Relaxed structures: Y4N2STe2

A uniaxial stress strained Y4N2STe2 along [001]. Positive strain is tensile. Indices refer to the conventional cell of the ordered crystal (C2/m). The atoms and the rest of the lattice relaxed, so that the only stress is the imposed one.

Y4N2STe2 (C2/m), relaxed in PBEsol (Quantum ESPRESSO):
{"group": "C2/m", "cell": {"a": 13.673, "b": 3.973, "c": 10.184, "beta": 130.7}, "sites": [["N", "4i", 0.204, 0.5, 0.3575], ["S", "2a", 0, 0, 0], ["Te", "4i", 0.1053, 0.5, 0.7558], ["Y", "4i", 0.1207, 0, 0.3641], ["Y", "4i", 0.1882, 0.5, 0.1353]]}

Y4N2STe2 (C2/m), -1.6% uniaxial strain along [001], relaxed in HSE06 (VASP):
{"group": "C2/m", "cell": {"a": 13.756, "b": 4.009, "c": 10.216, "beta": 130.3}, "sites": [["N", "4i", 0.2041, 0.5, 0.3578], ["S", "2a", 0, 0, 0], ["Te", "4i", 0.1063, 0.5, 0.7576], ["Y", "4i", 0.1223, 0, 0.3667], ["Y", "4i", 0.1886, 0.5, 0.1368]]}

Y4N2STe2 (C2/m), -1.6% uniaxial strain along [001], relaxed in PBEsol (Quantum ESPRESSO):
{"group": "C2/m", "cell": {"a": 13.592, "b": 3.974, "c": 10.021, "beta": 129.68}, "sites": [["N", "4i", 0.2012, 0.5, 0.357], ["S", "2a", 0, 0, 0], ["Te", "4i", 0.1068, 0.5, 0.7525], ["Y", "4i", 0.1208, 0, 0.3686], ["Y", "4i", 0.1859, 0.5, 0.1321]]}

Y4N2STe2 (C2/m), -1.6% uniaxial strain along [001], relaxed in r2SCAN (VASP):
{"group": "C2/m", "cell": {"a": 13.796, "b": 4.026, "c": 10.272, "beta": 130.48}, "sites": [["N", "4i", 0.2048, 0.5, 0.358], ["S", "2a", 0, 0, 0], ["Te", "4i", 0.1058, 0.5, 0.7574], ["Y", "4i", 0.1218, 0, 0.3655], ["Y", "4i", 0.1891, 0.5, 0.1369]]}

Y4N2STe2 (C2/m), -0.8% uniaxial strain along [001], relaxed in HSE06 (VASP):
{"group": "C2/m", "cell": {"a": 13.797, "b": 4.007, "c": 10.299, "beta": 130.78}, "sites": [["N", "4i", 0.2053, 0.5, 0.3581], ["S", "2a", 0, 0, 0], ["Te", "4i", 0.1057, 0.5, 0.759], ["Y", "4i", 0.1223, 0, 0.3648], ["Y", "4i", 0.1898, 0.5, 0.1384]]}

Y4N2STe2 (C2/m), -0.8% uniaxial strain along [001], relaxed in PBEsol (Quantum ESPRESSO):
{"group": "C2/m", "cell": {"a": 13.631, "b": 3.974, "c": 10.103, "beta": 130.2}, "sites": [["N", "4i", 0.2027, 0.5, 0.3573], ["S", "2a", 0, 0, 0], ["Te", "4i", 0.106, 0.5, 0.7543], ["Y", "4i", 0.1208, 0, 0.3662], ["Y", "4i", 0.1871, 0.5, 0.1337]]}

Y4N2STe2 (C2/m), -0.8% uniaxial strain along [001], relaxed in r2SCAN (VASP):
{"group": "C2/m", "cell": {"a": 13.839, "b": 4.024, "c": 10.356, "beta": 130.96}, "sites": [["N", "4i", 0.206, 0.5, 0.3584], ["S", "2a", 0, 0, 0], ["Te", "4i", 0.1052, 0.5, 0.7586], ["Y", "4i", 0.1218, 0, 0.3636], ["Y", "4i", 0.1902, 0.5, 0.1386]]}

Y4N2STe2 (C2/m), +0.8% uniaxial strain along [001], relaxed in HSE06 (VASP):
{"group": "C2/m", "cell": {"a": 13.884, "b": 4.003, "c": 10.441, "beta": 131.54}, "sites": [["N", "4i", 0.1514, 0.5, 0.3589], ["S", "2a", 0, 0, 0], ["Te", "4i", 0.1569, 0, 0.7618], ["Y", "4i", 0.0499, 0.5, 0.8581], ["Y", "4i", 0.2396, 0, 0.3617]]}

Y4N2STe2 (C2/m), +0.8% uniaxial strain along [001], relaxed in PBEsol (Quantum ESPRESSO):
{"group": "C2/m", "cell": {"a": 13.716, "b": 3.972, "c": 10.266, "beta": 131.18}, "sites": [["N", "4i", 0.2052, 0.5, 0.3579], ["S", "2a", 0, 0, 0], ["Te", "4i", 0.1048, 0.5, 0.7573], ["Y", "4i", 0.1207, 0, 0.3622], ["Y", "4i", 0.1892, 0.5, 0.1369]]}

Y4N2STe2 (C2/m), +0.8% uniaxial strain along [001], relaxed in r2SCAN (VASP):
{"group": "C2/m", "cell": {"a": 13.927, "b": 4.02, "c": 10.443, "beta": 131.38}, "sites": [["N", "4i", 0.151, 0.5, 0.3592], ["S", "2a", 0, 0, 0], ["Te", "4i", 0.1568, 0, 0.7611], ["Y", "4i", 0.0501, 0.5, 0.8579], ["Y", "4i", 0.2389, 0, 0.3606]]}

Y4N2STe2 (C2/m), +1.6% uniaxial strain along [001], relaxed in HSE06 (VASP):
{"group": "C2/m", "cell": {"a": 13.927, "b": 4.001, "c": 10.4, "beta": 131.21}, "sites": [["N", "4i", 0.1509, 0.5, 0.3593], ["S", "2a", 0, 0, 0], ["Te", "4i", 0.1585, 0, 0.7632], ["Y", "4i", 0.049, 0.5, 0.8562], ["Y", "4i", 0.2383, 0, 0.3603]]}

Y4N2STe2 (C2/m), +1.6% uniaxial strain along [001], relaxed in PBEsol (Quantum ESPRESSO):
{"group": "C2/m", "cell": {"a": 13.76, "b": 3.97, "c": 10.347, "beta": 131.64}, "sites": [["N", "4i", 0.2063, 0.5, 0.3582], ["S", "2a", 0, 0, 0], ["Te", "4i", 0.1044, 0.5, 0.7588], ["Y", "4i", 0.1206, 0, 0.3605], ["Y", "4i", 0.1902, 0.5, 0.1387]]}

Y4N2STe2 (C2/m), +1.6% uniaxial strain along [001], relaxed in r2SCAN (VASP):
{"group": "C2/m", "cell": {"a": 13.971, "b": 4.018, "c": 10.402, "beta": 131.05}, "sites": [["N", "4i", 0.1505, 0.5, 0.3596], ["S", "2a", 0, 0, 0], ["Te", "4i", 0.1583, 0, 0.7624], ["Y", "4i", 0.0492, 0.5, 0.856], ["Y", "4i", 0.2377, 0, 0.3592]]}

Y4N2STe2 (C2/m), +1.6% uniaxial strain along [001], other dimensions held, relaxed in HSE06 (VASP):
{"group": "C2/m", "cell": {"a": 13.937, "b": 4.005, "c": 10.485, "beta": 131.3}, "sites": [["N", "4i", 0.1513, 0.5, 0.3596], ["S", "2a", 0, 0, 0], ["Te", "4i", 0.1585, 0, 0.7639], ["Y", "4i", 0.0488, 0.5, 0.8565], ["Y", "4i", 0.2394, 0, 0.3619]]}

Y4N2STe2 (C2/m), +1.6% uniaxial strain along [001], other dimensions held, relaxed in PBEsol (Quantum ESPRESSO):
{"group": "C2/m", "cell": {"a": 13.767, "b": 3.973, "c": 10.347, "beta": 131.15}, "sites": [["N", "4i", 0.2061, 0.5, 0.3586], ["S", "2a", 0, 0, 0], ["Te", "4i", 0.1052, 0.5, 0.7598], ["Y", "4i", 0.1212, 0, 0.3623], ["Y", "4i", 0.1898, 0.5, 0.1386]]}

Y4N2STe2 (C2/m), +1.6% uniaxial strain along [001], other dimensions held, relaxed in r2SCAN (VASP):
{"group": "C2/m", "cell": {"a": 13.98, "b": 4.022, "c": 10.488, "beta": 131.14}, "sites": [["N", "4i", 0.1509, 0.5, 0.3599], ["S", "2a", 0, 0, 0], ["Te", "4i", 0.1582, 0, 0.7631], ["Y", "4i", 0.049, 0.5, 0.8563], ["Y", "4i", 0.2387, 0, 0.3608]]}
